Relaxed crystal structures

Zr3GeO8 (I-42m), no spin, relaxed in r2SCAN:
{"group": "I-42m", "cell": {"a": 5.017, "c": 10.497}, "sites": [["Zr", "2a", 0, 0, 0], ["Zr", "4d", 0, 0.5, 0.25], ["Ge", "2b", 0, 0, 0.5], ["O", "8i", 0.1963, 0.1963, 0.1598], ["O", "8i", 0.2136, 0.2136, 0.4111]]}
